Relaxed crystal structures

KBa2FeSe4 (I-42m), relaxed in r2SCAN:
{"group": "I-42m", "cell": {"a": 7.789, "c": 7.969}, "sites": [["Fe", "2a", 0, 0, 0], ["K", "2b", 0, 0, 0.5], ["Ba", "4c", 0, 0.5, 0], ["Se", "8i", 0.1792, 0.1792, 0.1806]]}

BaFeI4 (I-42m), relaxed in r2SCAN:
{"group": "I-42m", "cell": {"a": 7.82, "c": 8.55}, "sites": [["Ba", "2a", 0, 0, 0], ["Fe", "2b", 0, 0, 0.5], ["I", "8i", 0.1984, 0.1984, 0.3307]]}

BaFeBr4 (P-421c), relaxed in r2SCAN:
{"group": "P-42_1c", "cell": {"a": 7.133, "c": 8.016}, "sites": [["Ba", "2a", 0, 0, 0], ["Fe", "2b", 0, 0, 0.5], ["Br", "8e", 0.1549, 0.2402, 0.3336]]}

K2BaFeS4 (C2), relaxed in r2SCAN:
{"group": "C2", "cell": {"a": 9.64, "b": 7.791, "c": 7.611, "beta": 128.18}, "sites": [["K", "2a", 0, 0, 0], ["K", "2b", 0, 0.871, 0.5], ["Ba", "2a", 0, 0.5006, 0], ["Fe", "2b", 0, 0.3781, 0.5], ["S", "4c", 0.1685, 0.2524, 0.8393], ["S", "4c", 0.1921, 0.5267, 0.5012]]}

K2BaGeS4 (C2), no spin, relaxed in r2SCAN:
{"group": "C2", "cell": {"a": 9.954, "b": 7.733, "c": 7.558, "beta": 130.43}, "sites": [["K", "2a", 0, 0, 0], ["K", "2b", 0, 0.9369, 0.5], ["Ba", "2a", 0, 0.4994, 0], ["Ge", "2b", 0, 0.4325, 0.5], ["S", "4c", 0.1642, 0.2711, 0.8294], ["S", "4c", 0.1794, 0.6027, 0.4994]]}

BaFeI4 (P21/m), relaxed in r2SCAN:
{"group": "P2_1/m", "cell": {"a": 8.116, "b": 11.574, "c": 11.63, "beta": 105.3}, "sites": [["Ba", "4f", 0.2489, 0.001, 0.2524], ["Fe", "2e", 0.1954, 0.25, 0.5697], ["Fe", "2e", 0.6785, 0.25, 0.0574], ["I", "2e", 0.0335, 0.25, 0.3337], ["I", "2e", 0.4455, 0.25, 0.1786], ["I", "2e", 0.525, 0.25, 0.8219], ["I", "2e", 0.9617, 0.25, 0.6915], ["I", "4f", 0.1929, 0.5398, 0.9334], ["I", "4f", 0.3055, 0.0329, 0.57]]}
